Relaxed surfaces of Li2ZrI6 (P-31m)

Miller indices refer to the conventional cell with roughly a = 7.2 Å, c = 6.9 Å. A slab's termination, or an adsorbate's site, needn't be the most stable one. Unless it was free, the lattice is the bulk crystal's, which may come from another functional.

A (20-21) slab (24 I, 8 Li and 4 Zr atoms), relaxed in r2SCAN+rVV10:
36
Lattice="7.2013 0 0 3.6006 14.9919 0 0 0 28.5749" pbc="T T F"
I 4.964 14.392 7.482
Li 3.65 0.556 8.611
I 5.93 2.208 8.758
I 8.604 13.262 9.329
Zr 3.644 14.973 9.937
I 8.502 5.633 10.3
I 2.301 1.536 10.804
I 4.838 12.609 11.142
Li 3.596 6.853 11.409
I 5.899 8.477 11.566
Li 7.225 14.035 12.02
I 4.929 4.563 12.157
I 6.047 0.62 12.502
Zr 7.189 6.236 12.749
I 8.405 11.7 13.258
I 2.254 7.787 13.622
Li 3.642 13.257 13.733
I 1.171 3.885 13.985
I 6.031 14.712 14.59
Li 3.559 5.34 14.842
I 4.947 10.81 14.953
I 5.998 6.896 15.317
Zr 7.214 12.36 15.826
I 4.755 2.985 16.073
I 9.473 14.034 16.418
Li 7.178 4.561 16.555
I 8.503 10.119 17.009
Li 3.605 11.744 17.166
I 2.363 5.987 17.433
I 1.3 2.069 17.771
I 5.9 12.963 18.275
Zr 3.558 3.623 18.638
I 5.798 5.334 19.246
I 4.872 1.397 19.817
Li 7.151 3.048 19.964
I 2.237 4.204 21.093

A (10-10) slab (18 I, 6 Li and 3 Zr atoms), relaxed in r2SCAN+rVV10:
27
Lattice="7.2013 0 0 0 6.8166 0 0 0 31.6306" pbc="T T F"
I 5.899 1.557 7.481
I 1.302 5.26 7.481
Li 3.601 0 7.987
Zr 0 0 9.479
I 2.265 1.771 9.608
I 4.937 5.045 9.608
I 6.019 1.636 11.563
I 1.183 5.181 11.563
Li 3.601 0 11.705
Li 0 0 13.712
I 2.433 1.682 13.799
I 4.768 5.135 13.799
Zr 3.601 0 15.815
I 5.935 1.67 15.815
I 1.267 5.147 15.815
I 2.433 1.682 17.832
I 4.768 5.135 17.832
Li 0 0 17.918
Li 3.601 0 19.926
I 6.019 1.636 20.067
I 1.183 5.181 20.067
I 2.265 1.771 22.023
I 4.937 5.045 22.023
Zr 0 0 22.151
Li 3.601 0 23.643
I 5.899 1.557 24.149
I 1.302 5.26 24.149

A (10-11) slab (18 I, 6 Li and 3 Zr atoms), relaxed in r2SCAN+rVV10:
27
Lattice="7.2013 0 0 3.6006 9.239 0 0 0 29.4451" pbc="T T F"
I 1.336 0.285 7.522
Li 3.631 1.049 8.936
I 8.577 7.883 8.91
I 5.916 2.554 9.636
Zr 7.224 0.066 10.038
I 4.804 6.672 10.446
I 2.293 1.259 11.337
Li 7.215 7.771 11.656
I 8.367 5.131 12.097
I 9.631 9.097 12.671
Li 3.615 6.438 13.139
I 4.868 3.791 13.606
I 6.045 7.63 14.344
Zr 7.201 5.029 14.723
I 1.157 2.429 15.101
I 9.535 6.268 15.839
Li 3.586 3.62 16.306
I 4.772 0.962 16.774
I 6.035 4.927 17.348
Li 7.187 2.287 17.79
I 4.908 8.8 18.108
I 2.397 3.387 18.999
Zr 3.578 0.753 19.408
I 8.487 7.505 19.809
I 5.825 2.176 20.535
Li 3.57 9.01 20.509
I 2.265 0.535 21.924

A (10-13) slab (30 I, 10 Li and 5 Zr atoms), relaxed in r2SCAN+rVV10:
45
Lattice="7.2013 0 0 3.6006 19.9125 0 0 0 28.0705" pbc="T T F"
I 1.372 1.536 7.632
I 8.615 19.346 8.078
I 4.846 17.558 8.862
Li 3.666 1.537 9.243
I 8.411 15.383 9.579
Zr 0.06 0.154 9.742
I 4.908 13.506 10.275
Li 7.265 17.937 10.428
I 5.948 2.536 10.562
I 8.391 11.587 10.975
Li 3.647 16.07 11.101
I 2.323 0.592 11.46
I 4.771 9.497 11.757
Zr 7.239 14.073 11.858
I 9.659 18.632 11.962
I 8.47 7.605 12.465
Li 3.624 12.115 12.551
I 6.076 16.54 12.738
I 4.751 5.706 13.173
Li 7.219 10.15 13.287
I 9.567 14.648 13.421
I 1.133 3.65 13.957
Zr 3.601 8.193 14.035
I 6.068 12.736 14.113
I 4.835 1.738 14.649
Li 7.184 6.236 14.783
I 2.45 10.68 14.897
I 4.726 19.759 15.333
Li 3.577 4.271 15.52
I 5.932 8.781 15.606
I 8.344 17.667 16.109
Zr 7.164 2.314 16.212
I 2.43 6.889 16.314
I 4.878 15.795 16.611
Li 3.555 0.316 16.97
I 6.011 4.799 17.096
I 8.455 13.851 17.509
Li 3.537 18.362 17.642
I 2.293 2.88 17.796
Zr 7.142 16.233 18.328
I 5.992 1.003 18.492
Li 3.536 14.849 18.828
I 5.956 18.741 19.208
I 9.389 16.953 19.992
I 5.829 14.85 20.439

A (11-20) slab (24 I, 8 Li and 4 Zr atoms), relaxed in r2SCAN+rVV10:
36
Lattice="6.8166 0 0 0 12.473 0 0 0 30.4677" pbc="T T F"
I 4.938 0 7.523
I 1.486 2.084 8.632
I 1.486 10.388 8.632
Zr 6.655 0 9.639
Li 0.037 3.809 10.24
Li 0.037 8.664 10.24
I 5.476 6.236 10.885
I 5.022 1.985 11.066
I 5.022 10.487 11.066
I 1.536 0 12.123
I 1.826 4.185 12.324
I 1.826 8.288 12.324
Li 6.79 1.992 13.384
Zr 0.151 6.236 13.444
Li 6.79 10.481 13.384
I 5.23 4.251 14.534
I 5.23 8.222 14.534
I 5.017 0 14.722
I 1.799 6.236 15.745
I 1.587 1.985 15.933
I 1.587 10.488 15.933
Zr 6.665 0 17.024
Li 0.027 4.244 17.084
Li 0.027 8.229 17.084
I 4.991 2.051 18.144
I 4.991 10.422 18.144
I 5.28 6.236 18.345
I 1.794 4.251 19.402
I 1.794 8.222 19.402
I 1.341 0 19.583
Li 6.779 2.428 20.227
Li 6.779 10.045 20.227
Zr 0.161 6.236 20.829
I 5.331 4.152 21.836
I 5.331 8.321 21.836
I 1.878 6.236 22.944

A (20-23) slab (36 I, 12 Li and 6 Zr atoms), relaxed in r2SCAN+rVV10:
54
Lattice="7.2013 0 0 3.6006 23.1496 0 0 0 29.269" pbc="T T F"
I 1.366 0.946 7.593
I 8.605 22.186 8.579
Li 3.659 1.375 9.146
I 4.952 9.764 9.399
I 4.833 20.665 9.808
Zr 0.052 0.17 9.994
I 5.942 2.684 10.151
I 1.381 7.907 10.471
Li 7.239 10.269 10.941
I 8.391 18.756 11.081
Li 7.257 21.448 11.212
I 2.317 1.045 11.532
I 4.81 6.444 11.768
Zr 3.627 9.1 11.826
I 2.326 11.625 11.87
I 4.886 17.125 12.274
Li 3.629 19.82 12.364
I 9.65 22.528 12.514
I 1.157 4.654 13.099
Li 7.192 7.324 13.197
I 5.89 10.045 13.337
I 8.369 15.478 13.457
Zr 7.216 18.115 13.631
I 6.06 20.73 13.805
I 4.854 3.037 14.291
Li 3.612 5.726 14.389
I 2.436 8.419 14.387
I 4.765 13.705 14.882
Li 3.589 16.397 14.88
I 9.549 19.086 14.978
I 1.141 1.394 15.464
Zr 7.187 4.009 15.637
I 6.034 6.646 15.812
I 8.512 12.079 15.932
Li 7.21 14.8 16.072
I 6.044 17.47 16.17
I 8.353 22.745 16.755
Li 3.572 2.304 16.905
I 2.315 4.999 16.995
I 4.875 10.499 17.399
Zr 3.574 13.024 17.443
I 9.592 15.68 17.501
I 4.884 21.078 17.737
Li 7.146 0.675 18.056
I 6.012 3.368 18.188
Li 7.163 11.854 18.328
I 5.82 14.217 18.798
I 8.46 19.44 19.118
Zr 7.149 21.954 19.275
I 2.368 1.459 19.461
I 2.249 12.36 19.87
Li 3.542 20.749 20.123
I 9.398 23.087 20.69
I 5.836 21.178 21.676

A (10-12) slab (24 I, 8 Li and 4 Zr atoms), relaxed in r2SCAN+rVV10:
36
Lattice="7.2013 0 0 0 14.2141 0 0 0 28.8498" pbc="T T F"
I 1.363 1.187 7.608
I 5.003 13.387 8.364
Li 3.656 1.429 9.2
I 1.235 11.732 9.402
Zr 0.052 0.132 9.9
I 5.94 2.609 10.354
I 4.797 9.681 10.443
Li 3.656 12.337 10.894
I 1.292 7.931 11.419
I 2.316 0.819 11.533
Li 0.034 10.597 11.839
I 6.051 13.262 12.31
I 4.77 6.144 12.411
Zr 3.62 8.738 12.897
I 2.462 11.314 13.385
I 1.147 4.236 13.514
Li 7.199 6.923 13.903
I 5.953 9.551 14.349
I 4.849 2.46 14.501
Li 3.603 5.088 14.947
I 2.453 7.774 15.336
I 1.138 0.697 15.465
Zr 7.182 3.273 15.952
I 6.032 5.866 16.439
I 4.751 12.963 16.54
Li 3.567 1.414 17.011
I 1.285 11.192 17.317
I 2.308 4.08 17.431
Li 7.146 13.887 17.955
I 6.005 2.329 18.407
I 4.862 9.401 18.496
Zr 3.549 11.878 18.949
I 2.366 0.278 19.447
Li 7.145 10.581 19.65
I 5.799 12.838 20.486
I 2.238 10.823 21.242

A (30-32) slab (42 I, 14 Li and 7 Zr atoms), relaxed in r2SCAN+rVV10 with the first 33 atoms held:
63
Lattice="7.2013 0 0 0 23.9534 0 0 0 30.8426" pbc="T T F"
I 6.035 0.378 12.694
I 4.767 12.404 12.724
I 5.934 16.316 12.744
I 4.868 4.39 12.774
I 6.035 8.302 12.794
I 4.767 20.328 12.824
Zr 0 5.82 13.647
Li 0 13.804 13.647
Li 0 21.788 13.647
I 1.166 3.338 14.499
I 2.333 7.25 14.519
I 2.434 15.264 14.469
I 1.268 19.276 14.549
I 1.166 11.261 14.599
I 2.434 23.188 14.569
Li 3.601 4.737 15.421
Li 3.601 12.722 15.421
Zr 3.601 20.706 15.421
I 6.035 6.198 16.244
I 4.868 10.209 16.324
I 6.035 14.121 16.343
I 4.767 18.224 16.274
I 5.934 22.136 16.293
I 4.767 2.194 16.374
Li 0 3.655 17.196
Zr 0 11.639 17.196
Li 0 19.624 17.196
I 1.166 9.157 18.049
I 2.434 21.084 18.018
I 1.268 1.142 18.099
I 2.434 5.054 18.118
I 2.333 13.069 18.068
I 1.166 17.081 18.149
I 1.321 23.739 7.539
Li 3.62 0.807 8.768
I 5.905 2.42 9.169
I 4.967 22.406 9.22
I 4.883 14.584 9.285
Zr 0.015 0.064 10.06
Li 0.026 15.636 10.42
I 2.312 17.265 10.914
I 1.193 21.512 10.947
I 1.352 13.295 10.979
I 2.289 1.489 11.08
I 1.252 5.549 11.083
Zr 3.599 14.902 11.82
Li 3.615 22.843 11.913
Li 3.649 6.775 12.18
Li 3.552 10.683 18.663
Li 3.586 18.569 18.929
Zr 3.602 2.556 19.023
I 5.949 11.91 19.76
I 4.912 15.969 19.763
I 4.89 0.194 19.929
I 5.849 4.164 19.864
I 6.008 19.9 19.896
Li 7.175 1.822 20.422
Zr 7.186 17.395 20.783
I 2.318 2.875 21.557
I 2.234 19.006 21.623
I 1.296 15.039 21.673
Li 3.581 16.651 22.075
I 5.881 17.673 23.303

A (30-31) slab (36 I, 12 Li and 6 Zr atoms), relaxed in r2SCAN+rVV10 with the first 24 atoms held:
54
Lattice="7.2013 0 0 3.6006 21.3796 0 0 0 29.7842" pbc="T T F"
I 6.035 1.013 12.342
I 2.333 8.122 12.398
I 6.035 15.232 12.454
I 1.166 4.329 13.353
I 4.868 11.438 13.409
I 8.368 18.548 13.465
Li 3.601 5.914 13.898
Zr 7.201 13.04 13.898
Li 3.601 20.167 13.898
I 6.035 7.533 14.331
I 2.434 0.372 14.442
I 9.534 14.642 14.387
I 8.368 10.849 15.342
I 4.868 17.958 15.398
I 4.767 3.688 15.454
Li 7.201 5.307 15.886
Li 3.601 12.434 15.886
Zr 7.201 19.56 15.886
I 6.035 14.053 16.319
I 2.434 6.892 16.431
I 9.534 21.163 16.375
I 8.368 17.369 17.33
I 1.268 3.099 17.386
I 4.767 10.208 17.442
I 4.919 20.497 7.507
Li 3.614 0.42 8.432
I 5.896 2.078 8.402
I 1.269 5.584 9.473
I 8.566 19.64 9.468
Zr 0.009 0.032 9.874
Li 3.623 6.915 10.309
I 5.918 8.594 10.392
I 2.283 1.672 10.495
I 4.937 4.793 11.441
I 4.789 19.215 11.36
I 8.455 12.133 11.487
Zr 7.201 6.52 11.858
Li 7.215 20.747 11.973
Li 3.65 13.599 12.239
Li 3.551 19.001 17.545
Li 7.187 11.854 17.812
Zr 3.601 4.701 17.927
I 5.865 6.428 18.343
I 5.948 20.467 18.298
I 2.413 13.386 18.424
I 8.519 9.549 19.289
I 4.884 2.627 19.392
Li 7.179 4.306 19.475
Zr 3.591 11.189 19.91
I 2.332 5.637 20.311
I 5.837 12.961 20.316
I 4.906 9.143 21.382
Li 7.188 10.801 21.352
I 2.283 12.103 22.278

A (2-1-11) slab (24 I, 8 Li and 4 Zr atoms), relaxed in r2SCAN+rVV10:
36
Lattice="9.9158 0 0 2.0711 9.6971 0 0 0 30.2415" pbc="T T F"
I 11.426 9.243 7.416
I 10.01 2.753 9.918
I 4.783 9.215 9.918
Zr 11.89 9.618 10.079
I 6.926 0.124 10.609
I 4.599 3.72 10.594
I 1.568 6.748 10.609
Li 7.32 2.815 10.654
Li 4.282 6.571 10.654
I 0.234 0.189 13.052
I 7.571 3.485 13.328
I 4.99 6.676 13.328
Li 7.351 0.508 13.488
Zr 4.703 3.804 13.541
Li 2.032 7.083 13.488
I 4.383 0.987 13.724
I 1.88 4.08 13.724
I 9.019 7.296 13.901
I 5.039 4.076 16.341
I 7.604 0.689 16.517
I 2.262 7.293 16.517
Zr 9.355 7.568 16.701
Li 4.636 1.167 16.754
Li 2.11 4.29 16.754
I 9.068 4.697 16.914
I 6.487 7.887 16.914
I 1.837 1.486 17.189
I 5.061 1.552 19.633
I 2.575 4.625 19.633
Li 9.777 4.802 19.588
I 9.459 7.652 19.648
Li 6.738 8.558 19.588
Zr 2.168 1.754 20.163
I 9.275 2.158 20.323
I 4.048 8.62 20.323
I 2.632 2.129 22.825

A (11-21) slab (24 I, 8 Li and 4 Zr atoms), relaxed in r2SCAN+rVV10:
36
Lattice="9.9158 0 0 2.0711 9.6971 0 0 0 28.1788" pbc="T T F"
I 9.293 2.201 7.531
I 4.093 8.628 7.531
I 9.983 8.076 8.026
Zr 11.915 9.639 9.166
Li 7.704 3.156 9.616
Li 4.696 6.875 9.616
I 1.991 1.61 10.567
I 9.436 5.004 10.716
I 6.865 8.183 10.716
I 5.429 4.392 10.867
I 7.964 0.959 11.187
I 2.601 7.588 11.187
Li 10.005 2.646 12.439
Li 4.678 9.232 12.439
Zr 7.359 5.953 12.47
I 9.314 7.535 13.782
I 4.616 1.172 13.953
I 2.11 4.27 13.953
I 7.805 3.752 14.226
I 5.299 6.85 14.226
I 0.602 0.487 14.397
Zr 2.557 2.068 15.709
Li 9.826 5.375 15.739
Li 7.309 8.487 15.739
I 7.314 0.433 16.992
I 1.952 7.062 16.992
I 4.487 3.63 17.311
I 10.395 3.017 17.462
I 5.122 9.536 17.462
I 7.925 6.411 17.612
Li 5.22 1.147 18.563
Li 2.212 4.865 18.563
Zr 9.988 8.08 19.013
I 11.92 9.643 20.152
I 10.539 5.821 20.648
I 7.894 9.09 20.648

A (0001) slab (12 I, 4 Li and 2 Zr atoms), relaxed in r2SCAN+rVV10:
18
Lattice="7.2013 0 0 -3.6006 6.2365 0 0 0 25.1666" pbc="T T F"
I 4.868 0 7.5
I 1.167 2.021 7.5
I -2.434 4.216 7.5
Zr 0 0 9.176
Li 3.601 2.079 9.175
Li 0 4.158 9.175
I 2.333 0 10.85
I -1.166 2.02 10.85
I 2.434 4.216 10.85
I 4.868 0 14.317
I 1.166 2.02 14.317
I -2.434 4.216 14.317
Zr 0 0 15.99
Li 3.601 2.079 15.992
Li 0 4.158 15.992
I 2.333 0 17.667
I -1.167 2.021 17.667
I 2.434 4.216 17.667
